Relaxed point defects in Al2SbP (I-42d)

Each is one defect in a periodic cell, named by the atoms that it adds and removes. Nearby atoms may have rearranged, and its site needn't be the most stable one. Unless it was free, the lattice is the bulk crystal's, which may come from another functional.

One interstitial Ni atom (Al24NiP12Sb12, charge +2), loosely relaxed in HSE06:
49
Lattice="2.9141 -8.7422 -5.7847 2.9141 8.7422 -5.7847 8.7422 -2.9141 5.7847" pbc="T T T"
Sb 5.835 -2.928 -8.562
Al 4.425 1.242 -7.33
Al 4.32 -4.628 -7.178
Al 7.338 -1.156 -7.217
P 5.828 -5.827 -5.776
Sb 8.741 -2.93 -5.778
P 5.805 0.02 -5.79
Al 12.877 -4.265 -4.393
Al 10.425 -1.437 -4.372
Al 7.052 1.491 -4.368
Al 4.579 4.393 -4.432
Al 4.594 -7.267 -4.335
Al 7.05 -4.368 -4.331
Al 4.582 -1.454 -4.346
P 5.843 -8.726 -2.911
Sb 2.921 -5.789 -2.926
Sb 8.726 -5.811 -2.893
P 5.827 -2.895 -2.908
P 11.639 -2.903 -2.889
Sb 2.922 0.008 -2.909
Sb 8.723 -0.005 -2.894
P 5.778 2.911 -2.9
Al 10.171 1.742 -1.574
Al 7.279 -7.482 -1.452
Al 10.189 -4.161 -1.453
Al 4.379 -4.136 -1.47
Al 1.447 -1.653 -1.473
Al 7.291 4.191 -1.529
Al 10.178 -9.981 -1.446
Al 7.26 -1.667 -1.446
Al 4.342 1.673 -1.441
P 8.733 -8.731 -0.022
Sb 5.809 -5.818 -0.022
Sb 11.645 -5.802 0.001
P 2.914 -2.893 -0.038
P 8.721 -2.924 -0.029
Sb 11.607 -0.107 0.012
Sb 0.02 0.026 -0.012
Sb 5.819 0.006 -0.003
P 8.743 2.906 0.064
Ni 10.741 2.111 0.811
Al 9.974 -7.284 1.412
Al 7.486 -4.371 1.398
Al 4.142 -1.451 1.428
Al 9.904 -1.518 1.481
Al 7.455 1.443 1.483
P 8.751 -5.798 2.847
Sb 5.848 -2.904 2.856
P 8.726 -0.008 2.905

One interstitial Ni atom (Al24NiP12Sb12, charge +1, atomic moments summing to 0.9 μB), loosely relaxed in HSE06:
49
Lattice="2.9141 -8.7422 -5.7847 2.9141 8.7422 -5.7847 8.7422 -2.9141 5.7847" pbc="T T T"
Sb 5.846 -2.93 -8.685
Al 4.413 1.172 -7.294
Al 4.388 -4.594 -7.212
Al 7.305 -1.247 -7.232
P 5.835 -5.841 -5.788
Sb 8.748 -2.934 -5.789
P 5.832 -0.021 -5.795
Sb 3.001 2.896 -5.816
Sb 8.735 2.906 -5.796
Al 4.591 -1.474 -4.353
Al 10.422 -1.468 -4.358
Al 7.075 1.442 -4.356
Al 4.589 -7.29 -4.345
Al 7.057 -4.371 -4.349
Al 12.929 -4.352 -4.346
Al 4.634 4.384 -4.337
P 5.824 -8.753 -2.907
Sb 2.916 -5.833 -2.901
Sb 8.705 -5.813 -2.865
P 5.824 -2.922 -2.905
P 11.652 -2.931 -2.914
Sb 2.928 -0.014 -2.91
Sb 8.743 -0.022 -2.916
P 5.825 2.879 -2.907
Sb 8.737 5.796 -2.909
Al 10.153 -10.005 -1.454
Al 4.375 -4.16 -1.454
Al 10.215 -4.169 -1.454
Al 1.461 -1.675 -1.46
Al 7.288 -1.69 -1.465
Al 4.357 1.666 -1.458
Al 10.193 1.685 -1.522
Al 7.251 4.135 -1.478
Al 7.262 -7.519 -1.446
P 8.733 -8.746 -0.015
Sb 11.658 -5.839 -0.012
P 2.918 -2.914 -0.021
P 8.736 -2.942 -0.031
Sb 5.794 -0.039 -0.035
P 8.765 2.924 -0.005
Ni 9.712 1.052 1.06
Al 9.988 -7.301 1.429
Al 7.503 -4.391 1.427
Al 4.141 -1.475 1.446
Al 9.972 -1.538 1.438
Al 7.347 1.464 1.436
P 8.763 -5.831 2.868
P 8.762 -0.021 2.892
Sb 8.751 -2.901 5.753

One interstitial Ni atom (Al24NiP12Sb12), loosely relaxed in HSE06:
49
Lattice="2.9141 -8.7422 -5.7847 2.9141 8.7422 -5.7847 8.7422 -2.9141 5.7847" pbc="T T T"
Sb 5.842 -2.947 -8.699
P 8.74 -0.012 -8.686
Al 4.396 1.184 -7.273
Al 4.367 -4.599 -7.231
Al 7.305 -1.275 -7.24
P 5.832 -5.839 -5.799
Sb 8.765 -2.952 -5.794
Sb 2.914 -2.922 -5.784
P 5.84 -0.031 -5.805
Sb 3.014 2.912 -5.83
Sb 8.736 2.909 -5.781
Al 7.055 -4.371 -4.352
Al 12.909 -4.385 -4.353
Al 10.426 -1.475 -4.358
Al 7.075 1.43 -4.351
Al 4.595 -7.292 -4.35
Al 4.578 -1.455 -4.345
Al 4.638 4.368 -4.349
Sb 2.917 -5.841 -2.906
Sb 8.706 -5.815 -2.88
P 5.82 -2.916 -2.908
P 11.658 -2.94 -2.91
Sb 2.89 0.019 -2.937
Sb 8.757 -0.022 -2.911
P 5.844 2.885 -2.901
Sb 8.737 5.809 -2.91
Al 10.194 -9.998 -1.474
Al 4.376 -4.165 -1.458
Al 10.205 -4.168 -1.452
Al 1.457 -1.666 -1.466
Al 7.283 -1.678 -1.463
Al 4.354 1.66 -1.473
Al 7.306 4.104 -1.458
Al 7.269 -7.511 -1.442
Al 10.21 1.644 -1.448
P 8.744 -8.756 -0.022
P 2.922 -2.914 -0.027
P 8.741 -2.924 -0.03
Sb 5.787 -0.025 -0.028
P 8.763 2.894 0.007
Ni 9.649 1.047 1.044
Al 9.975 -7.297 1.442
Al 7.513 -4.376 1.436
Al 4.143 -1.472 1.438
Al 9.961 -1.434 1.397
Al 7.377 1.445 1.449
P 8.743 -5.836 2.885
P 8.748 -0.001 2.893
Sb 8.745 -2.912 5.776

One interstitial Ni atom (Al24NiP12Sb12, charge -1, atomic moments summing to 0.3 μB), relaxed in HSE06:
49
Lattice="2.9141 -8.7422 -5.7847 2.9141 8.7422 -5.7847 8.7422 -2.9141 5.7847" pbc="T T T"
Sb 5.797 -2.959 -8.715
P 8.703 -0.035 -8.703
Sb 5.8 2.907 -8.681
Al 7.225 -1.276 -7.268
Al 4.338 -4.586 -7.209
Al 4.323 1.242 -7.243
P 5.75 -5.822 -5.766
Sb 8.73 -2.89 -5.819
P 5.777 -0.032 -5.831
P 11.638 -0.004 -5.793
Sb 2.925 -2.895 -5.745
Ni 9.294 -5.458 -5.339
Al 7.098 -4.436 -4.389
Al 12.853 -4.406 -4.359
Al 7.039 1.433 -4.433
Al 4.538 4.361 -4.449
Al 4.543 -7.303 -4.347
Al 10.391 -1.455 -4.347
Al 4.572 -1.422 -4.266
P 5.814 2.921 -3.076
P 5.859 -2.947 -2.925
P 11.629 -2.927 -2.916
Sb 8.688 -0.003 -2.926
P 11.636 2.922 -2.893
Sb 8.734 5.814 -2.903
Sb 8.741 -5.849 -2.826
Sb 3.055 0.142 -2.749
Al 7.205 4.111 -1.574
Al 7.246 -7.544 -1.467
Al 4.377 -4.153 -1.478
Al 7.295 -1.724 -1.453
Al 1.489 -1.61 -1.518
Al 10.11 1.692 -1.471
Al 10.183 -9.999 -1.441
Al 10.212 -4.156 -1.417
Al 4.713 1.993 -1.15
P 2.883 -2.918 -0.062
Sb 11.569 -0.003 -0.051
Sb 5.829 -5.839 -0.034
P 8.769 -2.914 0.017
Sb 5.838 -0.105 0.017
P 8.667 2.892 0.008
Sb 11.627 5.796 -0.01
Al 9.959 -7.276 1.441
Al 7.501 -4.376 1.426
Al 4.114 -1.509 1.43
Al 10.033 -1.498 1.514
Al 7.478 1.363 1.457
P 8.744 -0.027 2.92

One interstitial Ni atom (Al24NiP12Sb12, charge +4), loosely relaxed in HSE06:
49
Lattice="2.9141 -8.7422 -5.7847 2.9141 8.7422 -5.7847 8.7422 -2.9141 5.7847" pbc="T T T"
Sb 5.869 -2.872 -8.65
Sb 5.81 2.942 -8.639
Al 4.449 1.151 -7.276
Al 4.429 -4.541 -7.19
Al 7.342 -1.22 -7.218
Sb 2.964 -8.667 -5.81
Sb 2.914 -2.883 -5.757
Sb 8.783 -2.908 -5.755
Sb 8.741 2.921 -5.774
P 5.827 -5.799 -5.744
P 5.849 -0.008 -5.747
Sb 3.052 2.865 -5.679
Al 10.477 -1.459 -4.365
Al 4.611 -7.268 -4.309
Al 7.069 -4.339 -4.341
Al 12.959 -4.318 -4.327
Al 4.614 -1.472 -4.342
Al 7.098 1.453 -4.341
Al 4.688 4.429 -4.278
P 5.842 -8.721 -2.88
P 5.82 -2.904 -2.876
P 11.676 -2.896 -2.892
Sb 8.741 -0.048 -2.896
Sb 2.928 0.081 -2.916
P 5.868 2.897 -2.86
Sb 8.703 -5.784 -2.841
P 11.682 2.886 -2.841
Al 10.18 -9.961 -1.475
Al 10.236 -4.159 -1.459
Al 1.462 -1.662 -1.452
Al 7.286 -1.706 -1.455
Al 10.128 1.668 -1.508
Al 7.306 4.139 -1.455
Al 7.285 -7.505 -1.442
Al 4.387 -4.15 -1.438
Al 4.36 1.726 -1.428
P 8.749 -8.714 -0.01
P 8.703 -2.977 -0.012
P 2.925 -2.881 -0.004
Sb 5.786 -0.036 -0.032
P 8.786 2.913 0.105
Ni 9.712 1.009 0.979
Al 9.997 -7.298 1.439
Al 9.873 -1.531 1.403
Al 7.324 1.462 1.43
Al 7.504 -4.434 1.463
Al 4.137 -1.454 1.461
Sb 5.844 -2.916 2.895
P 8.832 0.079 2.872

One interstitial Ni atom (Al24NiP12Sb12, charge -2), relaxed in HSE06:
49
Lattice="2.9141 -8.7422 -5.7847 2.9141 8.7422 -5.7847 8.7422 -2.9141 5.7847" pbc="T T T"
Sb 5.815 -2.931 -8.558
Al 4.36 -4.611 -7.179
Al 7.325 -1.23 -7.216
Al 4.396 1.236 -7.242
Al 3.775 6.506 -6.655
Sb 2.925 -8.602 -5.803
P 5.874 -5.835 -5.792
Sb 2.937 -2.894 -5.775
Sb 8.804 -2.925 -5.8
P 5.837 -0.006 -5.789
Sb 8.701 2.914 -5.814
Al 7.095 -4.351 -4.36
Al 12.985 -4.325 -4.382
Al 4.518 4.425 -4.42
Al 4.617 -7.242 -4.336
Al 4.538 -1.37 -4.272
Al 10.428 -1.446 -4.319
Al 7.033 1.477 -4.328
P 5.838 -8.741 -2.912
Sb 2.907 -5.798 -2.914
Sb 8.743 -5.83 -2.887
P 5.856 -2.885 -2.927
P 11.673 -2.924 -2.9
Sb 8.751 0.041 -2.894
P 5.794 2.943 -2.907
Sb 2.791 -0.181 -2.682
Al 10.203 -9.934 -1.486
Al 4.391 -4.126 -1.485
Al 7.302 -1.645 -1.455
Al 4.334 1.624 -1.535
Al 10.313 1.719 -1.501
Al 7.331 4.107 -1.456
Al 7.266 -7.49 -1.442
Al 10.212 -4.151 -1.445
P 8.726 -8.746 -0.034
P 2.995 -2.945 0.001
P 8.749 -2.905 -0.02
Sb 11.617 -0.131 0.015
Sb 5.826 0.019 -0.012
P 8.755 2.903 0.03
Ni 11.074 2.4 0.565
Al 9.978 -7.27 1.374
Al 7.507 -4.379 1.37
Al 4.18 -1.47 1.435
Al 7.512 1.468 1.433
Al 10.039 -1.576 1.539
P 8.753 -5.824 2.742
Sb 5.862 -2.929 2.88
P 8.77 0.01 2.862

One interstitial Ni atom (Al24NiP12Sb12, charge +3, atomic moments summing to 0.9 μB), relaxed in HSE06:
49
Lattice="2.9141 -8.7422 -5.7847 2.9141 8.7422 -5.7847 8.7422 -2.9141 5.7847" pbc="T T T"
Sb 5.867 -2.901 -8.649
Al 4.444 1.181 -7.291
Al 4.416 -4.56 -7.192
Al 7.324 -1.226 -7.218
Sb 2.943 -8.711 -5.786
P 5.844 -5.82 -5.754
Sb 2.919 -2.9 -5.761
Sb 8.772 -2.918 -5.754
P 5.846 -0.004 -5.761
Sb 3.028 2.899 -5.766
Al 10.455 -1.453 -4.355
Al 7.086 1.467 -4.351
Al 4.603 -7.273 -4.327
Al 7.063 -4.343 -4.339
Al 12.946 -4.319 -4.317
Al 4.605 -1.461 -4.347
Al 4.656 4.404 -4.316
P 5.836 -8.737 -2.879
Sb 2.924 -5.808 -2.878
P 5.829 -2.901 -2.873
P 11.661 -2.905 -2.88
Sb 2.938 0.016 -2.877
Sb 8.75 -0.014 -2.899
P 5.845 2.893 -2.87
Sb 8.755 5.817 -2.884
Sb 8.708 -5.782 -2.83
Al 10.17 -9.987 -1.45
Al 7.302 -1.679 -1.459
Al 10.179 1.688 -1.522
Al 7.282 4.15 -1.47
Al 7.278 -7.504 -1.441
Al 4.381 -4.145 -1.446
Al 10.226 -4.148 -1.441
Al 1.472 -1.659 -1.448
Al 4.36 1.7 -1.442
P 8.75 -8.722 0.002
Sb 5.833 -5.819 0.014
P 2.933 -2.9 0.006
P 8.736 -2.934 0.003
Sb 5.801 -0.032 -0.014
P 8.78 2.927 0.066
Ni 9.724 1.045 1.041
Al 9.996 -7.283 1.441
Al 7.511 -4.394 1.441
Al 9.966 -1.517 1.433
Al 4.145 -1.452 1.453
Al 7.334 1.475 1.456
P 8.768 -5.826 2.914
P 8.787 0.021 2.919
